Relaxed structures: Fm-3m Rh(100) on P21/c HfO2(10-1)

10 cells of Rh(100) on 2 of HfO2(10-1), with [011] along [010]; the film is strained by −0.1% and −3.6% in the plane and +1.7% along its normal. The learned potential PET-MAD placed the film on the substrate, for up to three pairs of terminations. DFT then relaxed up to 6 Å on each side of the interface, with the rest of the substrate held and the rest of the film rigid, and the same atoms of each slab alone.

The interface (Hf40O80Rh70), relaxed in r2SCAN+rVV10:
190
Lattice="5.1704 0 0 0 13.4022 0 0 0 46.08" pbc="T T F"
O 4.761 5.865 6.635
O 4.761 12.566 6.635
O 3.947 2.889 7.542
O 3.947 9.59 7.542
Hf 4.998 0.942 7.572
Hf 4.998 7.643 7.572
O 1.231 2.549 7.756
O 1.231 9.25 7.756
Hf 0.091 4.399 7.95
Hf 0.091 11.1 7.95
O 0.968 6.367 8.594
O 0.968 13.069 8.594
O 3.497 0.722 8.802
O 3.497 7.423 8.802
Hf 2.743 2.687 9.241
Hf 2.743 9.388 9.241
O 3.851 4.677 9.445
O 3.851 11.378 9.445
O 1.332 4.205 9.783
O 1.332 10.906 9.783
Hf 2.378 6.146 9.995
Hf 2.378 12.847 9.995
O 1.713 1.393 10.523
O 1.713 8.094 10.523
O 4.292 2.514 10.716
O 4.292 9.215 10.716
Hf 4.954 4.398 11.359
Hf 4.954 11.099 11.359
O 3.93 6.389 11.512
O 3.93 13.091 11.512
O 1.254 5.922 11.781
O 1.254 12.623 11.781
Hf 0.209 1.22 11.887
Hf 0.209 7.921 11.887
O 0.848 3.136 12.551
O 0.848 9.838 12.551
O 3.433 4.235 12.714
O 3.433 10.936 12.714
Hf 2.799 6.173 13.348
Hf 2.799 12.874 13.348
O 3.837 1.446 13.489
O 3.837 8.147 13.489
O 1.334 0.967 13.751
O 1.334 7.668 13.751
Hf 2.371 2.941 13.891
Hf 2.371 9.642 13.891
O 1.737 4.879 14.526
O 1.737 11.58 14.526
O 4.323 5.977 14.689
O 4.323 12.678 14.689
Hf 4.956 1.214 15.323
Hf 4.956 7.915 15.323
O 3.919 3.188 15.463
O 3.919 9.889 15.463
O 1.252 2.709 15.726
O 1.252 9.41 15.726
Hf 0.214 4.683 15.866
Hf 0.214 11.384 15.866
O 0.848 6.621 16.5
O 0.848 13.322 16.5
O 3.433 1.018 16.663
O 3.433 7.72 16.663
Hf 2.799 2.956 17.297
Hf 2.799 9.657 17.297
O 3.837 4.93 17.438
O 3.837 11.631 17.438
O 1.334 4.452 17.7
O 1.334 11.153 17.7
Hf 2.371 6.426 17.84
Hf 2.371 13.127 17.84
O 1.737 1.662 18.475
O 1.737 8.363 18.475
O 4.323 2.761 18.637
O 4.323 9.462 18.637
Hf 4.956 4.698 19.272
Hf 4.956 11.399 19.272
O 3.919 6.673 19.412
O 3.919 13.374 19.412
O 1.252 6.194 19.675
O 1.252 12.895 19.675
Hf 0.214 1.467 19.815
Hf 0.214 8.168 19.815
O 0.848 3.404 20.449
O 0.848 10.105 20.449
O 3.433 4.503 20.612
O 3.433 11.204 20.612
Hf 2.792 6.437 21.255
Hf 2.793 13.132 21.269
O 3.836 1.7 21.392
O 3.836 8.419 21.383
O 1.339 7.948 21.648
O 1.333 1.238 21.663
Hf 2.374 3.211 21.78
Hf 2.371 9.927 21.791
O 1.729 5.127 22.417
O 1.716 11.837 22.439
O 4.287 6.268 22.626
O 4.295 12.961 22.645
Hf 4.955 1.47 23.242
Hf 4.963 8.19 23.213
O 3.95 3.426 23.328
O 3.943 10.132 23.354
O 1.285 2.969 23.675
O 1.292 9.67 23.691
Hf 0.2 4.965 23.812
Hf 0.188 11.656 23.862
O 0.934 6.906 24.314
O 0.888 0.195 24.419
O 3.541 1.342 24.712
O 3.586 8.039 24.695
Hf 2.77 3.326 25.14
O 3.811 5.139 25.232
Hf 2.761 9.974 25.19
O 3.736 11.836 25.221
O 1.309 4.747 25.596
Hf 2.411 6.603 25.633
O 1.271 11.35 25.67
Hf 2.407 13.328 25.71
O 1.914 8.485 26.433
O 1.917 2.022 26.479
Rh 3.343 2.641 27.927
Rh 0.78 5.355 27.89
Rh 3.354 8.063 27.949
Rh 0.787 10.822 27.89
Rh 0.685 2.632 28.003
Rh 3.356 5.354 28.02
Rh 0.687 8.049 27.977
Rh 3.379 10.732 28.044
Rh 0.765 13.39 28.135
Rh 3.366 13.389 28.176
Rh 4.648 6.692 29.826
Rh 2.042 1.348 29.94
Rh 2.051 4.021 29.877
Rh 4.64 3.985 29.854
Rh 2.052 6.676 29.862
Rh 2.055 9.397 29.875
Rh 4.655 9.383 29.883
Rh 2.065 12.034 29.926
Rh 4.669 12.019 29.948
Rh 4.641 1.369 29.967
Rh 0.763 2.698 31.832
Rh 3.346 2.696 31.825
Rh 0.752 5.36 31.799
Rh 3.338 5.359 31.809
Rh 0.766 8.027 31.782
Rh 3.354 8.028 31.787
Rh 0.77 10.693 31.836
Rh 3.353 10.704 31.826
Rh 0.764 13.393 31.84
Rh 3.35 13.397 31.831
Rh 2.055 1.336 33.739
Rh 4.64 1.336 33.739
Rh 2.055 4.016 33.739
Rh 4.64 4.016 33.739
Rh 2.055 6.697 33.739
Rh 4.64 6.697 33.739
Rh 2.055 9.377 33.739
Rh 4.64 9.377 33.739
Rh 2.055 12.057 33.739
Rh 4.64 12.057 33.739
Rh 0.763 2.676 35.664
Rh 3.348 2.676 35.664
Rh 0.763 5.357 35.664
Rh 3.348 5.357 35.664
Rh 0.763 8.037 35.664
Rh 3.348 8.037 35.664
Rh 0.763 10.718 35.664
Rh 3.348 10.718 35.664
Rh 0.763 13.398 35.664
Rh 3.348 13.398 35.664
Rh 2.057 1.333 37.581
Rh 4.642 1.333 37.581
Rh 2.057 4.014 37.581
Rh 4.642 4.014 37.581
Rh 2.057 6.694 37.581
Rh 4.642 6.694 37.581
Rh 2.057 9.375 37.581
Rh 4.642 9.375 37.581
Rh 2.057 12.055 37.581
Rh 4.642 12.055 37.581
Rh 0.768 2.673 39.441
Rh 3.353 2.673 39.441
Rh 0.768 5.354 39.441
Rh 3.353 5.354 39.441
Rh 0.768 8.034 39.441
Rh 3.353 8.034 39.441
Rh 0.768 10.714 39.441
Rh 3.353 10.714 39.441
Rh 0.768 13.395 39.441
Rh 3.353 13.395 39.441

The strained slab of Fm-3m Rh(100) alone (Rh70), relaxed in r2SCAN+rVV10:
70
Lattice="5.1704 0 0 0 13.4022 0 0 0 25.6" pbc="T T F"
Rh 0.738 2.675 7.098
Rh 3.323 2.675 7.098
Rh 0.738 5.356 7.098
Rh 3.323 5.356 7.098
Rh 0.738 8.036 7.098
Rh 3.323 8.035 7.098
Rh 0.737 10.72 7.098
Rh 3.323 10.714 7.098
Rh 0.738 13.398 7.098
Rh 3.323 13.395 7.098
Rh 2.027 1.335 8.958
Rh 4.612 1.335 8.959
Rh 2.027 4.016 8.958
Rh 4.612 4.016 8.958
Rh 2.027 6.697 8.959
Rh 4.612 6.696 8.959
Rh 2.027 9.377 8.958
Rh 4.612 9.377 8.958
Rh 2.027 12.058 8.959
Rh 4.612 12.057 8.959
Rh 0.733 2.677 10.878
Rh 3.318 2.677 10.878
Rh 0.733 5.357 10.878
Rh 3.318 5.358 10.878
Rh 0.733 8.038 10.878
Rh 3.318 8.038 10.878
Rh 0.733 10.718 10.878
Rh 3.318 10.719 10.878
Rh 0.733 13.399 10.878
Rh 3.318 13.399 10.878
Rh 2.025 1.338 12.801
Rh 4.61 1.338 12.801
Rh 2.025 4.018 12.801
Rh 4.61 4.018 12.801
Rh 2.025 6.699 12.801
Rh 4.61 6.699 12.801
Rh 2.025 9.379 12.801
Rh 4.61 9.379 12.801
Rh 2.025 12.06 12.801
Rh 4.61 12.06 12.801
Rh 0.734 2.679 14.726
Rh 3.319 2.679 14.726
Rh 0.734 5.359 14.726
Rh 3.319 5.359 14.726
Rh 0.734 8.04 14.726
Rh 3.319 8.04 14.726
Rh 0.734 10.72 14.726
Rh 3.319 10.72 14.726
Rh 0.734 13.4 14.726
Rh 3.319 13.4 14.726
Rh 2.027 1.336 16.643
Rh 4.613 1.336 16.643
Rh 2.027 4.016 16.643
Rh 4.613 4.016 16.643
Rh 2.027 6.697 16.643
Rh 4.613 6.697 16.643
Rh 2.027 9.377 16.643
Rh 4.613 9.377 16.643
Rh 2.027 12.057 16.643
Rh 4.613 12.057 16.643
Rh 0.738 2.675 18.502
Rh 3.323 2.675 18.502
Rh 0.738 5.356 18.502
Rh 3.323 5.356 18.502
Rh 0.738 8.036 18.502
Rh 3.323 8.036 18.502
Rh 0.738 10.717 18.502
Rh 3.323 10.717 18.502
Rh 0.738 13.397 18.502
Rh 3.323 13.397 18.502
